Relaxed structures from a DFT study of these cases:
- a (110) superlattice of perovskite SrTiO3 and BaZrO3; 2 and 2 cation planes in turn, stress-free
- perovskite BaZrO3; stress-free

They can include metastable forms, forms that only their symmetry keeps from distorting, and reference structures, such as a clean host or a free molecule. Many lattices were held, and may come from another functional. Learned potentials proposed many of the starting structures, and made any amorphous part.

A crystal, started in the perovskite structure (BaSrTiZrO6), relaxed in PBEsol with the lattice free:
{"group": "P2", "cell": {"a": 5.691, "b": 8.231, "c": 11.382, "beta": 90.18}, "sites": [["Ba", "2e", 0.2495, 0.0009, 0.8634], ["Ba", "2e", 0.2509, 0.5019, 0.8672], ["O", "1a", 0, 0.2313, 0], ["O", "1a", 0, 0.7791, 0], ["O", "1b", 0, 0.246, 0.5], ["O", "1b", 0, 0.783, 0.5], ["O", "1c", 0.5, 0.245, 0], ["O", "1c", 0.5, 0.7671, 0], ["O", "1d", 0.5, 0.268, 0.5], ["O", "1d", 0.5, 0.7642, 0.5], ["O", "2e", 0.011, 0.755, 0.7387], ["O", "2e", 0.012, 0.2656, 0.7392], ["O", "2e", 0.2285, 0.5154, 0.6039], ["O", "2e", 0.2371, 0.5048, 0.1222], ["O", "2e", 0.2637, 0.0049, 0.157], ["O", "2e", 0.2714, 0.0182, 0.6226], ["O", "2e", 0.4898, 0.7378, 0.7382], ["O", "2e", 0.4905, 0.2809, 0.7387], ["Sr", "2e", 0.2483, 0.4859, 0.3812], ["Sr", "2e", 0.2515, 0.9873, 0.3861], ["Ti", "2e", 0.2482, 0.7343, 0.6163], ["Ti", "2e", 0.2521, 0.2392, 0.6181], ["Zr", "2e", 0.2498, 0.2514, 0.1323], ["Zr", "2e", 0.2499, 0.7542, 0.1325]]}

A crystal, started in the perovskite structure (BaSrTiZrO6), relaxed in r2SCAN+rVV10 with the lattice free:
{"group": "P2", "cell": {"a": 5.705, "b": 8.259, "c": 11.409, "beta": 90.07}, "sites": [["Ba", "2e", 0.2497, 0.0013, 0.8643], ["Ba", "2e", 0.2504, 0.502, 0.867], ["O", "1a", 0, 0.2406, 0], ["O", "1a", 0, 0.7698, 0], ["O", "1b", 0, 0.2526, 0.5], ["O", "1b", 0, 0.7764, 0.5], ["O", "1c", 0.5, 0.2479, 0], ["O", "1c", 0.5, 0.763, 0], ["O", "1d", 0.5, 0.2659, 0.5], ["O", "1d", 0.5, 0.7644, 0.5], ["O", "2e", 0.0102, 0.7556, 0.7381], ["O", "2e", 0.0109, 0.2635, 0.7384], ["O", "2e", 0.237, 0.516, 0.6071], ["O", "2e", 0.2426, 0.5047, 0.1284], ["O", "2e", 0.2578, 0.0048, 0.151], ["O", "2e", 0.263, 0.0178, 0.6194], ["O", "2e", 0.4896, 0.7457, 0.738], ["O", "2e", 0.4901, 0.2728, 0.7383], ["Sr", "2e", 0.2493, 0.4873, 0.3817], ["Sr", "2e", 0.2506, 0.9883, 0.3851], ["Ti", "2e", 0.2488, 0.7352, 0.6164], ["Ti", "2e", 0.2512, 0.2384, 0.6176], ["Zr", "2e", 0.2499, 0.252, 0.1327], ["Zr", "2e", 0.25, 0.7538, 0.1328]]}

A crystal, started in the perovskite structure (BaSrTiZrO6), relaxed in LDA with the lattice free:
{"group": "P2", "cell": {"a": 5.645, "b": 8.127, "c": 11.304, "beta": 90.23}, "sites": [["Ba", "2e", 0.2497, 0.0015, 0.8621], ["Ba", "2e", 0.2507, 0.5026, 0.8675], ["O", "1a", 0, 0.2268, 0], ["O", "1a", 0, 0.7832, 0], ["O", "1b", 0, 0.2429, 0.5], ["O", "1b", 0, 0.7833, 0.5], ["O", "1c", 0.5, 0.2399, 0], ["O", "1c", 0.5, 0.7718, 0], ["O", "1d", 0.5, 0.2648, 0.5], ["O", "1d", 0.5, 0.7648, 0.5], ["O", "2e", 0.0113, 0.7508, 0.7385], ["O", "2e", 0.012, 0.2686, 0.7389], ["O", "2e", 0.2288, 0.5131, 0.6017], ["O", "2e", 0.2376, 0.5047, 0.1182], ["O", "2e", 0.2638, 0.0048, 0.1624], ["O", "2e", 0.2708, 0.0163, 0.624], ["O", "2e", 0.4902, 0.7339, 0.7377], ["O", "2e", 0.4904, 0.2834, 0.7384], ["Sr", "2e", 0.2482, 0.4885, 0.3809], ["Sr", "2e", 0.2515, 0.9901, 0.3878], ["Ti", "2e", 0.2485, 0.7349, 0.6161], ["Ti", "2e", 0.2519, 0.2411, 0.618], ["Zr", "2e", 0.2498, 0.2513, 0.1324], ["Zr", "2e", 0.2499, 0.7552, 0.1326]]}
